Relaxed structures from a DFT study of gaseous YEtCl2; name: dichloro(ethyl)yttrium

They can include metastable forms and fragments. An ion may have rearranged or come apart. Learned potentials proposed many of the starting structures.

The neutral form of YEtCl2 (2 C, 2 Cl, 5 H and 1 Y atoms, singlet), relaxed in ωB97X-D3(BJ):
10
pbc="F F F"
Y 0.368 1.09 -1.072
C 0.193 -0.669 0.936
C -0.956 -0.474 -0.059
H 0.593 -1.684 0.958
H 1.13 -0.057 0.726
H -0.053 -0.366 1.954
H -1.864 -0.14 0.445
H -1.166 -1.391 -0.61
Cl 0.055 3.405 -0.299
Cl 1.7 0.287 -2.979

The cation of YEtCl2 (2 C, 2 Cl, 5 H and 1 Y atoms, charge +1, doublet), relaxed in ωB97X-D3(BJ):
10
pbc="F F F"
Y 0.054 1.257 -1.164
C 0.253 -0.589 0.743
C -1.067 -0.764 0.059
H 0.35 -1.356 1.526
H 1.121 -0.77 0.088
H 0.35 0.363 1.289
H -1.971 -0.395 0.538
H -1.182 -1.543 -0.69
Cl 0.236 3.214 0.164
Cl 1.856 0.584 -2.553

The anion of YEtCl2 (2 C, 2 Cl, 5 H and 1 Y atoms, charge -1, doublet), relaxed in ωB97X-D3(BJ):
10
pbc="F F F"
Y -1.198 -0.799 1.398
C 0.6 0.532 -0.91
C 0.859 -0.267 0.378
H 1.514 0.814 -1.456
H -0.023 -0.035 -1.612
H 0.06 1.463 -0.698
H 1.425 -1.182 0.145
H 1.495 0.317 1.06
Cl -2.291 1.405 1.942
Cl -2.441 -2.248 -0.248

The neutral form of YEtCl (2 C, 1 Cl, 5 H and 1 Y atoms, doublet), relaxed in ωB97X-D3(BJ):
9
pbc="F F F"
Y 1.05 -0.889 1.856
C -0.612 0.389 -0.775
C 0.798 0.087 -0.234
H -1.214 -0.522 -0.849
H -1.156 1.07 -0.112
H -0.597 0.849 -1.769
H 1.39 1.022 -0.224
H 1.331 -0.56 -0.956
Cl -0.991 -1.446 3.062

The cation of YEtCl (2 C, 1 Cl, 5 H and 1 Y atoms, charge +1, singlet), relaxed in ωB97X-D3(BJ):
9
pbc="F F F"
Y -1.521 0.513 0.933
C 0.896 0.266 -0.03
C -0.046 -0.925 0.133
H 1.855 0.154 0.475
H 0.514 1.248 0.423
H 1.063 0.548 -1.069
H 0.341 -1.666 0.837
H -0.278 -1.406 -0.816
Cl -2.824 1.268 -0.885

The anion of YEtCl (2 C, 1 Cl, 5 H and 1 Y atoms, charge -1, singlet), relaxed in ωB97X-D3(BJ):
9
pbc="F F F"
Y 0.54 -0.511 2.22
C -0.367 0.187 -1.064
C 0.732 0.282 0.004
H -0.65 -0.856 -1.248
H -1.279 0.702 -0.741
H -0.086 0.617 -2.038
H 1.026 1.343 0.136
H 1.651 -0.215 -0.368
Cl -1.566 -1.549 3.099
